Relaxed structures: P4/nmm Bi2OS2(001) on P-3m1 HfSe2(0001)

5 cells of Bi2OS2(001) on 6 of HfSe2(0001), with [100] along [11-20]; the film is strained by −1.2% and −5.0% in the plane and +3.1% along its normal. The learned potential PET-MAD placed the film on the substrate, for up to three pairs of terminations. DFT then relaxed up to 6 Å on each side of the interface, with the rest of the substrate held and the rest of the film rigid, and the same atoms of each slab alone.

The interface (40 Bi, 24 Hf, 20 O, 40 S and 48 Se atoms), relaxed in r2SCAN+rVV10:
172
Lattice="3.7548 0 0 0 19.5104 0 0 0 64" pbc="T T F"
Se 1.875 1.083 6.632
Se 3.752 4.334 6.632
Se 1.875 7.586 6.632
Se 3.752 10.838 6.632
Se 1.875 14.09 6.632
Se 3.752 17.341 6.632
Hf 1.873 3.245 8.186
Hf 3.751 6.497 8.186
Hf 1.873 9.749 8.186
Hf 3.751 13.001 8.186
Hf 1.873 16.252 8.186
Hf 3.751 19.504 8.186
Se 3.753 2.17 9.737
Se 1.876 5.422 9.737
Se 3.753 8.673 9.737
Se 1.876 11.925 9.737
Se 3.753 15.177 9.737
Se 1.876 18.429 9.737
Se 1.877 1.084 12.843
Se 0 4.336 12.843
Se 1.877 7.587 12.843
Se 0 10.839 12.843
Se 1.877 14.091 12.843
Se 0 17.343 12.843
Hf 0 0 14.399
Hf 1.877 3.252 14.399
Hf 0 6.503 14.399
Hf 1.877 9.755 14.399
Hf 0 13.007 14.399
Hf 1.877 16.259 14.399
Se 0 2.168 15.954
Se 1.877 5.42 15.954
Se 0 8.671 15.954
Se 1.877 11.923 15.954
Se 0 15.175 15.954
Se 1.877 18.426 15.954
Se 1.877 1.084 19.034
Se 0 4.336 19.034
Se 1.877 7.587 19.034
Se 0 10.839 19.034
Se 1.877 14.091 19.034
Se 0 17.343 19.034
Hf 0 0 20.589
Hf 1.877 3.252 20.589
Hf 0 6.503 20.589
Hf 1.877 9.755 20.589
Hf 0 13.007 20.589
Hf 1.877 16.259 20.589
Se 0 2.168 22.144
Se 1.877 5.42 22.144
Se 0 8.671 22.144
Se 1.877 11.923 22.144
Se 0 15.175 22.144
Se 1.877 18.426 22.144
Se 1.893 7.564 25.216
Se 0.015 10.832 25.17
Se 1.892 14.117 25.194
Se 1.893 1.086 25.341
Se 0.015 4.301 25.311
Se 0.014 17.367 25.279
Hf 1.892 9.758 26.734
Hf 0.015 12.998 26.728
Hf 0.015 6.519 26.803
Hf 1.892 16.245 26.806
Hf 1.894 3.261 26.895
Hf 0.015 19.503 26.892
Se 0.016 8.71 28.32
Se 1.891 11.922 28.275
Se 0.015 15.133 28.345
Se 1.892 5.474 28.383
Se 1.892 18.381 28.418
Se 0.016 2.17 28.463
S 1.948 8.164 31.607
S 1.948 15.98 31.632
S 1.948 0.383 31.675
S 1.949 4.253 31.724
S 1.95 12.076 31.785
Bi 0.07 6.217 32.127
Bi 0.071 10.11 32.137
Bi 0.071 14.039 32.148
Bi 0.071 17.93 32.121
Bi 0.071 2.314 32.171
S 0.071 6.23 34.62
S 0.072 10.105 34.63
S 0.072 14.039 34.641
S 0.072 17.923 34.616
S 0.071 2.314 34.667
Bi 1.95 0.366 36.044
Bi 1.95 4.269 36.044
Bi 1.95 8.171 36.044
Bi 1.95 12.073 36.044
Bi 1.95 15.975 36.044
O 1.949 2.318 37.317
O 1.949 6.22 37.317
O 1.949 10.122 37.317
O 1.949 14.024 37.317
O 1.949 17.926 37.317
O 0.072 0.367 37.363
O 0.072 4.269 37.363
O 0.072 8.171 37.363
O 0.072 12.073 37.363
O 0.072 15.975 37.363
Bi 0.072 2.317 38.637
Bi 0.072 6.219 38.637
Bi 0.072 10.121 38.637
Bi 0.072 14.024 38.637
Bi 0.072 17.926 38.637
S 1.948 0.366 40.055
S 1.948 4.268 40.055
S 1.948 8.171 40.055
S 1.948 12.073 40.055
S 1.948 15.975 40.055
Bi 1.952 0.364 42.571
Bi 1.952 4.266 42.571
Bi 1.952 8.168 42.571
Bi 1.952 12.07 42.571
Bi 1.952 15.972 42.571
S 0.076 2.313 43.077
S 0.076 6.215 43.077
S 0.076 10.117 43.077
S 0.076 14.019 43.077
S 0.076 17.921 43.077
S 1.952 0.363 45.953
S 1.952 4.265 45.953
S 1.952 8.167 45.953
S 1.952 12.069 45.953
S 1.952 15.971 45.953
Bi 0.074 2.315 46.46
Bi 0.074 6.217 46.46
Bi 0.074 10.119 46.46
Bi 0.074 14.021 46.46
Bi 0.074 17.923 46.46
S 0.071 2.317 48.978
S 0.071 6.219 48.978
S 0.071 10.121 48.978
S 0.071 14.023 48.978
S 0.071 17.925 48.978
Bi 1.95 0.366 50.397
Bi 1.95 4.269 50.397
Bi 1.95 8.171 50.397
Bi 1.95 12.073 50.397
Bi 1.95 15.975 50.397
O 0.072 0.367 51.716
O 1.949 2.318 51.67
O 0.072 4.269 51.716
O 1.949 6.22 51.67
O 0.072 8.171 51.716
O 1.949 10.122 51.67
O 0.072 12.073 51.716
O 1.949 14.024 51.67
O 0.072 15.975 51.716
O 1.949 17.926 51.67
Bi 0.072 2.317 52.99
Bi 0.072 6.219 52.99
Bi 0.072 10.121 52.99
Bi 0.072 14.024 52.99
Bi 0.072 17.926 52.99
S 1.943 0.363 54.394
S 1.943 4.265 54.394
S 1.943 8.167 54.394
S 1.943 12.069 54.394
S 1.943 15.971 54.394
Bi 1.946 0.374 56.899
Bi 1.946 4.276 56.899
Bi 1.946 8.178 56.899
Bi 1.946 12.08 56.899
Bi 1.946 15.982 56.899
S 0.075 2.324 57.413
S 0.075 6.226 57.413
S 0.075 10.129 57.413
S 0.075 14.031 57.413
S 0.075 17.933 57.413

The strained slab of P4/nmm Bi2OS2(001) alone (40 Bi, 20 O and 40 S atoms), relaxed in r2SCAN+rVV10:
100
Lattice="3.7548 0 0 0 19.5104 0 0 0 40.32" pbc="T T F"
S 1.959 0.364 7.255
S 1.959 4.266 7.255
S 1.959 8.168 7.255
S 1.959 12.07 7.255
S 1.959 15.972 7.255
Bi 0.079 2.315 7.774
Bi 0.079 6.217 7.774
Bi 0.079 10.12 7.774
Bi 0.079 14.021 7.774
Bi 0.079 17.924 7.774
S 0.078 2.314 10.273
S 0.078 6.216 10.273
S 0.078 10.119 10.273
S 0.078 14.021 10.273
S 0.078 17.923 10.273
Bi 1.956 0.363 11.686
Bi 1.956 4.265 11.686
Bi 1.956 8.167 11.686
Bi 1.956 12.069 11.686
Bi 1.956 15.971 11.686
O 0.078 0.363 13.005
O 1.955 2.314 12.959
O 0.078 4.265 13.005
O 1.955 6.216 12.959
O 0.078 8.167 13.005
O 1.955 10.118 12.959
O 0.078 12.069 13.005
O 1.955 14.02 12.959
O 0.078 15.972 13.005
O 1.955 17.922 12.959
Bi 0.079 2.314 14.279
Bi 0.079 6.216 14.279
Bi 0.079 10.118 14.279
Bi 0.079 14.02 14.279
Bi 0.079 17.922 14.279
S 1.954 0.363 15.697
S 1.954 4.265 15.697
S 1.954 8.167 15.697
S 1.954 12.069 15.697
S 1.954 15.971 15.697
Bi 1.958 0.36 18.213
Bi 1.958 4.263 18.213
Bi 1.958 8.165 18.213
Bi 1.958 12.067 18.213
Bi 1.958 15.969 18.213
S 0.083 2.31 18.719
S 0.083 6.212 18.719
S 0.083 10.114 18.719
S 0.083 14.016 18.719
S 0.083 17.918 18.719
S 1.958 0.359 21.596
S 1.958 4.261 21.596
S 1.958 8.163 21.596
S 1.958 12.065 21.596
S 1.958 15.967 21.596
Bi 0.08 2.312 22.102
Bi 0.08 6.214 22.102
Bi 0.08 10.116 22.102
Bi 0.08 14.018 22.102
Bi 0.08 17.92 22.102
S 0.077 2.313 24.62
S 0.077 6.215 24.62
S 0.077 10.117 24.62
S 0.077 14.02 24.62
S 0.077 17.922 24.62
Bi 1.956 0.363 26.039
Bi 1.956 4.265 26.039
Bi 1.956 8.167 26.039
Bi 1.956 12.069 26.039
Bi 1.956 15.971 26.039
O 1.955 2.314 27.312
O 1.955 6.216 27.312
O 1.955 10.118 27.312
O 1.955 14.02 27.312
O 1.955 17.922 27.312
O 0.078 0.363 27.358
O 0.078 4.265 27.358
O 0.078 8.167 27.358
O 0.078 12.069 27.358
O 0.078 15.972 27.358
Bi 0.079 2.314 28.632
Bi 0.079 6.216 28.632
Bi 0.079 10.118 28.632
Bi 0.079 14.02 28.632
Bi 0.079 17.922 28.632
S 1.949 0.359 30.036
S 1.949 4.261 30.036
S 1.949 8.163 30.036
S 1.949 12.066 30.036
S 1.949 15.968 30.036
Bi 1.952 0.371 32.541
Bi 1.952 4.273 32.541
Bi 1.952 8.175 32.541
Bi 1.952 12.077 32.541
Bi 1.952 15.979 32.541
S 0.081 2.321 33.055
S 0.081 6.223 33.055
S 0.081 10.125 33.055
S 0.081 14.027 33.055
S 0.081 17.929 33.055
